Relaxed surfaces of BiPrDy2Cs4SeS7 (Cm)

Miller indices refer to the conventional cell with roughly a = 14.5 Å, b = 8.3 Å, c = 9.5 Å, beta = 120.8°. A slab's termination, or an adsorbate's site, needn't be the most stable one. Unless it was free, the lattice is the bulk crystal's, which may come from another functional.

A (11-1) slab (2 Bi, 8 Cs, 4 Dy, 2 Pr, 14 S and 2 Se atoms), relaxed in r2SCAN with the first 16 atoms held:
32
Lattice="8.3638 0 0 0.0004 9.4288 0 0 0 26.2673" pbc="T T F"
S 6.214 1.905 11.308
S 2.149 1.889 11.39
Dy 4.209 0.032 11.606
Cs 4.22 4.679 11.62
Cs 8.327 4.663 11.618
Bi 8.356 9.421 11.606
S 6.229 7.556 11.845
Se 2.117 7.45 11.858
S 4.122 0.053 14.409
S 0.076 0.049 14.485
Cs 2.101 2.873 14.731
Cs 6.286 2.853 14.664
Pr 6.283 7.587 14.73
Dy 2.091 7.582 14.768
S 0.07 5.682 15.039
S 4.124 5.689 14.987
S 4.256 3.705 8.245
Cs 2.086 6.647 8.181
Cs 6.259 6.643 8.21
S 8.277 3.719 8.32
S 8.291 0.007 8.718
Dy 6.261 1.942 8.715
Pr 2.091 1.952 8.661
S 4.237 -0.001 8.827
S 2.009 7.611 17.487
Bi 4.143 5.554 17.646
Dy 0.047 5.718 17.61
S 6.414 7.581 17.588
S 2.07 3.886 18.027
Cs 4.183 0.811 18.141
Se 6.319 3.773 18.065
Cs 0.06 0.899 18.179

A (010) slab (3 Bi, 12 Cs, 6 Dy, 3 Pr, 21 S and 3 Se atoms), relaxed in r2SCAN:
48
Lattice="9.4431 0 0 2.0066 12.4427 0 0 0 28.9876" pbc="T T F"
Cs 8.442 9.372 7.911
S 7.554 5.692 8.174
S 7.457 0.481 8.275
Dy 7.537 3.124 8.769
Cs 1.184 6.114 9.839
Cs 4.441 0.083 9.96
Se 1.798 9.59 10.254
Bi 11.119 12.361 10.344
S 5.935 9.096 10.442
S 9.438 2.957 10.459
S 5.679 3.395 10.515
Pr 6.038 6.329 10.469
Cs 2.816 3.1 12.32
S 3.825 6.54 12.295
Dy 3.929 9.344 12.307
S 7.477 0.294 12.358
S 3.983 12.089 12.38
Dy 7.627 3.124 12.51
S 7.785 5.904 12.514
Cs 8.621 9.322 12.537
S 9.468 2.834 14.494
Se 5.607 3.256 14.494
Cs 1.168 6.213 14.494
Bi 5.659 6.32 14.494
S 5.689 9.032 14.494
S 2.117 9.529 14.494
Pr 2.146 12.342 14.494
Cs 6.704 12.302 14.494
Dy 7.627 3.124 16.478
S 7.785 5.904 16.473
Cs 8.621 9.322 16.451
S 7.477 0.294 16.629
S 3.983 12.089 16.607
Cs 2.816 3.1 16.668
S 3.825 6.54 16.692
Dy 3.929 9.344 16.68
S 9.438 2.957 18.528
S 5.679 3.395 18.473
Pr 6.038 6.329 18.519
S 5.935 9.096 18.545
Bi 11.119 12.361 18.643
Se 1.798 9.59 18.734
Cs 4.441 0.083 19.027
Cs 1.184 6.114 19.148
Dy 7.537 3.124 20.219
S 7.457 0.481 20.712
S 7.554 5.692 20.814
Cs 8.442 9.372 21.076

A (11-1) slab (2 Bi, 8 Cs, 4 Dy, 2 Pr, 14 S and 2 Se atoms), relaxed in r2SCAN with the first 16 atoms held:
32
Lattice="8.3638 0 0 0.0004 9.4288 0 0 0 26.3305" pbc="T T F"
S 4.122 0.053 11.291
S 0.076 0.049 11.367
Cs 6.286 2.853 11.546
Cs 2.101 2.873 11.613
Pr 6.283 7.587 11.613
Dy 2.091 7.582 11.65
S 0.07 5.682 11.921
S 4.124 5.689 11.87
S 2.048 7.638 14.409
S 6.347 7.622 14.491
Cs 0.054 0.984 14.722
Cs 4.161 0.968 14.719
Bi 4.19 5.726 14.707
Dy 0.043 5.765 14.707
S 2.063 3.861 14.947
Se 6.315 3.755 14.96
Cs 4.214 4.737 8.1
Cs 8.316 4.779 8.172
S 2.138 1.857 8.32
S 6.224 1.866 8.321
Dy 4.211 0.08 8.711
Bi 0.027 0.153 8.702
Se 2.153 7.479 8.751
S 6.174 7.582 8.753
S 8.322 5.734 17.493
Pr 2.108 3.785 17.68
Dy 6.289 3.78 17.67
S 4.271 5.717 17.655
S 4.276 2.002 18.025
S 8.306 2.03 18.111
Cs 2.113 8.495 18.102
Cs 6.303 8.515 18.149

A (100) slab (2 Bi, 8 Cs, 4 Dy, 2 Pr, 14 S and 2 Se atoms), relaxed in r2SCAN with the first 16 atoms held:
32
Lattice="8.3481 0 0 0 9.4431 0 0 0 26.2615" pbc="T T F"
S 4.174 1.996 11.405
Se 0 2.107 11.424
Dy 2.122 0.123 11.627
Dy 6.226 0.123 11.627
Cs 2.13 4.915 11.635
Cs 6.218 4.915 11.635
S 0 7.745 11.846
S 4.174 7.734 11.85
S 2.109 0.223 14.411
S 6.239 0.223 14.411
Cs 4.174 3.002 14.738
Pr 0 7.724 14.738
Bi 4.174 7.747 14.737
Cs 0 3.011 14.791
S 2.097 5.778 15.068
S 6.251 5.778 15.068
Cs 4.174 6.832 8.238
Cs 0 6.904 8.236
S 2.05 3.956 8.344
S 6.298 3.956 8.344
Pr 4.174 2.05 8.701
Bi 0 2.225 8.681
S 2.132 0.092 8.896
S 6.216 0.092 8.896
S 0 7.658 17.644
Dy 2.062 5.75 17.668
Dy 6.286 5.75 17.668
Se 4.174 7.777 17.73
S 0 4.051 18.103
S 4.174 4.071 18.068
Cs 2.05 1.135 18.206
Cs 6.298 1.135 18.206

A (001) slab (2 Bi, 8 Cs, 4 Dy, 2 Pr, 14 S and 2 Se atoms), relaxed in r2SCAN with the first 12 atoms held:
32
Lattice="8.3481 0 0 -4.174 7.2478 0 0 0 32.6066" pbc="T T F"
S 2.077 1.284 13.794
S 6.271 1.284 13.794
S 0 4.757 13.758
S 4.174 4.767 13.766
Cs 0 2.425 16.346
Cs 4.174 2.466 16.311
Cs -2.13 6.028 16.296
Cs 2.13 6.028 16.296
Se 4.174 0.04 18.814
S 0 0.08 18.919
S 2.065 3.57 18.899
S 6.283 3.57 18.899
Cs 6.068 1.096 8.587
Cs 4.208 4.847 8.601
Se 0.012 2.453 10.64
S 4.186 2.495 10.831
S -2.111 5.972 10.818
S 2.111 5.973 10.796
Bi 0.037 0.035 12.248
Dy 2.108 3.629 12.308
Dy 6.246 3.635 12.331
Pr -0.02 7.235 12.3
Dy 2.075 1.246 20.449
Dy 6.285 1.23 20.398
Pr 4.159 4.835 20.382
Bi 0.048 4.865 20.396
S 0.002 2.35 21.896
S 4.201 2.358 21.851
S -2.085 6.136 21.92
S 2.067 6.131 21.891
Cs -2.055 3.656 24.022
Cs 4.143 7.247 24.105
